Relaxed structures: F-43m SiGe(110) on Fd-3m Si(100)

4 cells of SiGe(110) on 6 of Si(100), with [001] along [001]; the film is strained by +4.2% and −1.8% in the plane and −0.1% along its normal. The learned potential PET-MAD placed the film on the substrate, for up to three pairs of terminations. DFT then relaxed up to 6 Å on each side of the interface, with the rest of the substrate held and the rest of the film rigid, and the same atoms of each slab alone.

The interface (Ge48H20Si150), relaxed in r2SCAN+rVV10:
218
Lattice="3.8403 3.8403 0 -11.5209 11.5209 0 0 0 61.44" pbc="T T F"
H -1.918 5.5 6.902
H 1.923 5.5 6.902
H -5.758 9.34 6.902
H -1.918 9.34 6.902
H -9.598 13.18 6.902
H -5.758 13.18 6.902
H -1.926 3.691 8.052
H 1.915 3.691 8.052
H -5.766 7.531 8.052
H -1.926 7.531 8.052
H -9.606 11.371 8.052
H -5.766 11.371 8.052
Si -1.92 2.223 8.276
Si 1.92 2.223 8.276
Si -5.761 6.063 8.276
Si -1.92 6.063 8.276
Si -9.601 9.904 8.276
Si -5.761 9.904 8.276
Si -0.001 1.895 9.567
Si -3.842 5.736 9.567
Si -0.001 5.736 9.567
Si -7.682 9.576 9.567
Si -3.842 9.576 9.567
Si -7.682 13.416 9.567
Si 0 3.818 10.923
Si -3.84 7.658 10.923
Si 0 7.658 10.923
Si -7.68 11.498 10.923
Si -3.84 11.498 10.923
Si -7.68 15.339 10.923
Si -1.92 3.842 12.279
Si 1.92 3.842 12.279
Si -5.761 7.683 12.279
Si -1.92 7.683 12.279
Si -9.601 11.523 12.279
Si -5.761 11.523 12.279
Si -1.92 1.92 13.634
Si 1.92 1.92 13.634
Si -5.76 5.76 13.634
Si -1.92 5.76 13.634
Si -9.601 9.601 13.634
Si -5.76 9.601 13.634
Si 0 1.92 14.992
Si -3.84 5.76 14.992
Si 0 5.76 14.992
Si -7.681 9.601 14.992
Si -3.84 9.601 14.992
Si -7.681 13.441 14.992
Si 0 0 16.349
Si -3.84 3.84 16.349
Si 0 3.84 16.349
Si -7.681 7.681 16.349
Si -3.84 7.681 16.349
Si -7.681 11.521 16.349
Si -1.92 3.84 17.707
Si 1.92 3.84 17.707
Si -5.76 7.681 17.707
Si -1.92 7.681 17.707
Si -9.601 11.521 17.707
Si -5.76 11.521 17.707
Si -1.92 1.92 19.065
Si 1.92 1.92 19.065
Si -5.76 5.76 19.065
Si -1.92 5.76 19.065
Si -9.601 9.601 19.065
Si -5.76 9.601 19.065
Si 0 1.92 20.423
Si -3.84 5.76 20.423
Si 0 5.76 20.423
Si -7.681 9.601 20.423
Si -3.84 9.601 20.423
Si -7.681 13.441 20.423
Si 0 0 21.781
Si -3.84 3.84 21.781
Si 0 3.84 21.781
Si -7.681 7.681 21.781
Si -3.84 7.681 21.781
Si -7.681 11.521 21.781
Si -1.92 3.84 23.138
Si 1.92 3.84 23.138
Si -5.76 7.681 23.138
Si -1.92 7.681 23.138
Si -9.601 11.521 23.138
Si -5.76 11.521 23.138
Si -1.92 1.92 24.496
Si 1.92 1.92 24.496
Si -5.76 5.76 24.496
Si -1.92 5.76 24.496
Si -9.601 9.601 24.496
Si -5.76 9.601 24.496
Si -3.839 9.587 25.767
Si -7.683 13.446 25.767
Si 0 1.969 25.93
Si -3.837 5.713 25.932
Si 0.003 5.763 25.88
Si -7.681 9.598 25.854
Si -3.846 11.449 27.126
Si -7.676 11.584 27.13
Si -7.653 15.295 27.148
Si -3.866 7.745 27.155
Si -0.035 3.937 27.364
Si 0.026 7.589 27.368
Si -5.799 7.728 28.494
Si -9.57 11.464 28.491
Si -5.76 11.51 28.455
Si 2.024 3.849 28.571
Si -2.022 7.663 28.577
Si -1.925 3.859 28.94
Si -8.913 9.557 29.72
Si -6.468 9.627 29.729
Si 1.546 1.846 29.781
Si -5.391 5.818 29.761
Si -0.918 1.795 29.952
Si -2.946 5.894 29.96
Ge -0.181 7.081 31.643
Ge -3.049 9.561 31.727
Si -8.566 13.406 31.733
Si -5.484 10.267 31.751
Ge -6.116 12.715 31.767
Si -2.581 7.148 31.937
Ge 2.568 4.305 31.961
Si 0.301 4.891 32.341
Si -6.033 6.83 33.714
Ge -6.507 9.254 33.695
Si -8.91 9.846 33.709
Ge -9.363 12.266 33.732
Si -3.18 3.951 33.818
Si -0.197 1.245 33.909
Ge -0.822 3.55 33.896
Ge -3.668 6.327 33.853
Ge -3.178 9.775 35.719
Si -5.567 10.253 35.699
Ge -6.01 12.676 35.705
Si -8.395 13.161 35.738
Ge 2.61 4.012 35.767
Si 0.243 4.554 35.801
Ge -0.312 6.888 35.78
Si -2.685 7.384 35.759
Si -0.262 1.153 37.702
Ge -0.765 3.532 37.703
Si -3.143 4.034 37.702
Ge -3.645 6.412 37.703
Si -6.023 6.914 37.702
Ge -6.525 9.292 37.703
Si -8.903 9.794 37.702
Ge -9.405 12.173 37.703
Ge 2.596 4.012 39.657
Si 0.218 4.514 39.656
Ge -0.285 6.892 39.657
Si -2.663 7.394 39.656
Ge -3.165 9.772 39.657
Si -5.543 10.274 39.656
Ge -6.045 12.653 39.657
Si -8.423 13.154 39.656
Si -0.262 1.153 41.61
Ge -0.765 3.532 41.611
Si -3.143 4.034 41.61
Ge -3.645 6.412 41.611
Si -6.023 6.914 41.61
Ge -6.525 9.292 41.611
Si -8.903 9.794 41.61
Ge -9.405 12.173 41.611
Ge 2.596 4.012 43.565
Si 0.218 4.514 43.564
Ge -0.285 6.892 43.565
Si -2.663 7.394 43.564
Ge -3.165 9.772 43.565
Si -5.543 10.274 43.564
Ge -6.045 12.653 43.565
Si -8.423 13.154 43.564
Si -0.262 1.153 45.518
Ge -0.765 3.532 45.519
Si -3.143 4.034 45.518
Ge -3.645 6.412 45.519
Si -6.023 6.914 45.518
Ge -6.525 9.292 45.519
Si -8.903 9.794 45.518
Ge -9.405 12.173 45.519
Ge 2.596 4.012 47.473
Si 0.218 4.514 47.472
Ge -0.285 6.892 47.473
Si -2.663 7.394 47.472
Ge -3.165 9.772 47.473
Si -5.543 10.274 47.472
Ge -6.045 12.653 47.473
Si -8.423 13.154 47.472
Si -0.26 1.153 49.426
Ge -0.76 3.533 49.425
Si -3.141 4.033 49.426
Ge -3.641 6.413 49.425
Si -6.021 6.913 49.426
Ge -6.521 9.293 49.425
Si -8.901 9.793 49.426
Ge -9.401 12.173 49.425
Ge 2.601 4.011 51.377
Si 0.224 4.515 51.379
Ge -0.279 6.891 51.377
Si -2.656 7.395 51.379
Ge -3.159 9.771 51.377
Si -5.536 10.276 51.379
Ge -6.04 12.652 51.377
Si -8.416 13.156 51.379
Si -0.249 1.162 53.311
Ge -0.773 3.518 53.3
Si -3.129 4.042 53.311
Ge -3.653 6.399 53.3
Si -6.009 6.923 53.311
Ge -6.534 9.279 53.3
Si -8.889 9.803 53.311
Ge -9.414 12.159 53.3
H 2.967 4.382 54.519
H 0.087 7.262 54.519
H -2.794 10.143 54.519
H -5.674 13.023 54.519
H -0.143 4.153 54.552
H -3.023 7.034 54.552
H -5.903 9.914 54.552
H -8.783 12.794 54.552

The strained slab of F-43m SiGe(110) alone (Ge48H8Si48), relaxed in r2SCAN+rVV10:
104
Lattice="3.8403 3.8403 0 -11.5209 11.5209 0 0 0 38.4" pbc="T T F"
Ge 2.745 4.184 7.717
Ge -0.135 7.065 7.716
Ge -3.015 9.944 7.715
Ge -5.895 12.824 7.716
Si 0.521 4.841 8.473
Si -2.359 7.721 8.472
Si -5.239 10.601 8.473
Si -8.119 13.482 8.473
Si -0.283 1.15 9.874
Ge -0.783 3.531 9.939
Si -3.164 4.031 9.873
Ge -3.663 6.411 9.938
Si -6.044 6.91 9.873
Ge -6.544 9.29 9.938
Si -8.924 9.791 9.874
Ge -9.423 12.171 9.939
Ge 2.615 4.048 11.879
Si 0.23 4.545 11.895
Ge -0.266 6.93 11.879
Si -2.65 7.424 11.895
Ge -3.145 9.809 11.878
Si -5.53 10.304 11.895
Ge -6.025 12.688 11.879
Si -8.41 13.185 11.896
Si -0.255 1.178 13.851
Ge -0.757 3.557 13.851
Si -3.135 4.059 13.851
Ge -3.637 6.437 13.851
Si -6.015 6.939 13.851
Ge -6.517 9.317 13.851
Si -8.895 9.819 13.851
Ge -9.398 12.197 13.851
Ge 2.603 4.037 15.806
Si 0.225 4.539 15.805
Ge -0.277 6.917 15.806
Si -2.655 7.419 15.805
Ge -3.157 9.797 15.806
Si -5.535 10.299 15.805
Ge -6.037 12.677 15.806
Si -8.415 13.179 15.805
Si -0.255 1.178 17.759
Ge -0.757 3.557 17.759
Si -3.135 4.059 17.759
Ge -3.637 6.437 17.759
Si -6.015 6.939 17.759
Ge -6.517 9.317 17.759
Si -8.895 9.819 17.759
Ge -9.398 12.197 17.759
Ge 2.603 4.037 19.713
Si 0.225 4.539 19.713
Ge -0.277 6.917 19.713
Si -2.655 7.419 19.713
Ge -3.157 9.797 19.713
Si -5.535 10.299 19.713
Ge -6.037 12.677 19.713
Si -8.415 13.179 19.713
Si -0.255 1.178 21.667
Ge -0.757 3.557 21.668
Si -3.135 4.059 21.667
Ge -3.637 6.437 21.668
Si -6.015 6.939 21.667
Ge -6.517 9.317 21.668
Si -8.895 9.819 21.667
Ge -9.398 12.197 21.668
Ge 2.603 4.037 23.622
Si 0.225 4.539 23.621
Ge -0.277 6.917 23.622
Si -2.655 7.419 23.621
Ge -3.157 9.797 23.622
Si -5.535 10.299 23.621
Ge -6.037 12.677 23.622
Si -8.415 13.179 23.621
Si -0.253 1.177 25.576
Ge -0.752 3.557 25.574
Si -3.133 4.058 25.576
Ge -3.633 6.438 25.574
Si -6.013 6.938 25.576
Ge -6.513 9.318 25.574
Si -8.893 9.818 25.576
Ge -9.393 12.198 25.574
Ge 2.609 4.036 27.526
Si 0.232 4.54 27.528
Ge -0.271 6.916 27.526
Si -2.648 7.42 27.528
Ge -3.152 9.796 27.526
Si -5.528 10.3 27.528
Ge -6.032 12.676 27.526
Si -8.408 13.181 27.528
Ge -0.765 3.543 29.448
Ge -3.646 6.423 29.448
Ge -6.526 9.303 29.448
Ge -9.406 12.184 29.448
Si -0.241 1.187 29.46
Si -3.121 4.067 29.46
Si -6.001 6.947 29.46
Si -8.882 9.828 29.46
H -0.135 4.178 30.701
H 2.974 4.407 30.668
H -3.015 7.058 30.701
H 0.094 7.287 30.668
H -5.895 9.938 30.701
H -2.786 10.167 30.668
H -8.775 12.819 30.701
H -5.666 13.048 30.668
